Relaxed structures: P63/mmc WS2(0001) on Fm-3m CaF2(111)

4 cells of WS2(0001) on 3 of CaF2(111), with [2-1-10] along [1-21]; the film is strained by +4.9% and +4.9% in the plane and −1.7% along its normal. The learned potential PET-MAD placed the film on the substrate, for up to three pairs of terminations. DFT then relaxed up to 6 Å on each side of the interface, with the rest of the substrate held and the rest of the film rigid, and the same atoms of each slab alone.

The interface (18 Ca, 36 F, 32 S and 16 W atoms), relaxed in r2SCAN+rVV10:
102
Lattice="0 6.6465 0 -5.7561 -3.3233 0 0 0 56" pbc="T T F"
F -5.752 -3.321 7.275
F -3.833 0.002 7.275
F -1.914 3.325 7.275
Ca -5.754 1.106 8.084
Ca -1.917 1.106 8.084
Ca -3.835 4.429 8.084
F -5.752 -1.108 8.874
F -3.833 2.216 8.874
F -1.914 5.539 8.874
F -1.918 1.107 10.417
F -3.837 4.431 10.417
F 0 4.43 10.417
Ca -1.922 -1.108 11.2
Ca -3.841 2.215 11.2
Ca -0.004 2.215 11.2
F -3.837 -0.002 11.989
F -1.919 3.322 11.989
F 0 6.645 11.989
F -1.919 -1.108 13.56
F -3.837 2.216 13.56
F 0 2.215 13.56
Ca -3.837 0 14.344
Ca 0 0 14.344
Ca -1.919 3.323 14.344
F -3.837 -2.216 15.127
F -1.919 1.108 15.127
F 0 4.431 15.127
F -3.837 0 16.693
F 0 0 16.693
F -1.919 3.323 16.693
Ca -3.837 -2.216 17.477
Ca -1.919 1.108 17.477
Ca 0 4.431 17.477
F -1.919 -1.108 18.26
F -3.837 2.216 18.26
F 0 2.215 18.26
F -3.837 -2.215 19.825
F -1.919 1.107 19.825
F -0.001 4.431 19.825
Ca -1.919 -1.108 20.601
Ca -3.837 2.215 20.603
Ca 0 2.215 20.603
F -5.753 -3.321 21.391
F -3.841 0.002 21.391
F -1.919 3.319 21.391
F -3.837 2.216 22.941
F 0 2.216 22.942
F -1.919 5.538 22.921
Ca -3.837 -0.001 23.715
Ca -0.001 -0.001 23.716
Ca -1.919 3.325 23.715
F -3.818 -2.205 24.503
F -1.919 1.084 24.497
F -0.019 4.444 24.502
S -4.801 0.503 27.338
S -1.937 2.19 27.339
S -4.829 3.827 27.338
S -1.937 5.497 27.329
W -3.854 -1.156 28.849
W -0.983 0.514 28.85
W -0.973 3.839 28.849
W -3.856 2.173 28.851
S -4.81 0.508 30.364
S -1.936 2.179 30.365
S -4.82 3.832 30.364
S -1.937 5.497 30.363
S -3.854 -1.152 33.468
S -0.977 0.509 33.468
S -3.854 2.171 33.468
S -0.977 3.833 33.468
W -4.812 0.508 34.987
W -1.934 2.17 34.987
W -4.812 3.832 34.987
W -1.934 5.493 34.987
S -3.855 -1.153 36.508
S -0.977 0.508 36.508
S -3.855 2.17 36.508
S -0.977 3.831 36.508
S -4.812 0.508 39.575
S -1.934 2.17 39.575
S -4.812 3.832 39.575
S -1.934 5.493 39.575
W -3.854 -1.152 41.092
W -0.976 0.509 41.092
W -3.854 2.171 41.092
W -0.976 3.833 41.092
S -4.813 0.507 42.608
S -1.935 2.169 42.608
S -4.813 3.831 42.608
S -1.935 5.492 42.608
S -3.856 -1.139 45.688
S -0.978 0.523 45.688
S -3.856 2.185 45.688
S -0.978 3.846 45.688
W -4.814 0.521 47.206
W -1.936 2.182 47.206
W -4.814 3.844 47.206
W -1.936 5.506 47.206
S -3.855 -1.141 48.727
S -0.977 0.52 48.727
S -3.855 2.182 48.727
S -0.977 3.843 48.727

The strained slab of P63/mmc WS2(0001) alone (32 S and 16 W atoms), relaxed in r2SCAN+rVV10:
48
Lattice="0 6.6465 0 -5.7561 -3.3233 0 0 0 34.56" pbc="T T F"
S -4.816 0.507 6.589
S -1.938 2.169 6.589
S -4.816 3.831 6.589
S -1.938 5.492 6.589
W -3.857 -1.154 8.103
W -0.979 0.507 8.103
W -3.857 2.168 8.103
W -0.979 3.83 8.103
S -4.816 0.507 9.617
S -1.938 2.169 9.617
S -4.816 3.83 9.617
S -1.938 5.492 9.617
S -3.867 -1.157 12.708
S -0.989 0.505 12.708
S -3.867 2.166 12.708
S -0.989 3.828 12.708
W -4.824 0.504 14.227
W -1.946 2.165 14.227
W -4.824 3.827 14.227
W -1.946 5.489 14.227
S -3.867 -1.158 15.747
S -0.989 0.504 15.747
S -3.867 2.165 15.747
S -0.989 3.827 15.747
S -4.824 0.504 18.814
S -1.946 2.165 18.814
S -4.824 3.827 18.814
S -1.946 5.489 18.814
W -3.866 -1.157 20.331
W -0.988 0.505 20.331
W -3.866 2.166 20.331
W -0.988 3.828 20.331
S -4.825 0.503 21.847
S -1.947 2.164 21.847
S -4.825 3.826 21.847
S -1.947 5.488 21.847
S -3.868 -1.143 24.928
S -0.99 0.518 24.928
S -3.868 2.18 24.928
S -0.99 3.842 24.928
W -4.826 0.516 26.446
W -1.948 2.178 26.446
W -4.826 3.839 26.446
W -1.948 5.501 26.446
S -3.867 -1.146 27.966
S -0.989 0.516 27.966
S -3.867 2.177 27.966
S -0.989 3.839 27.966
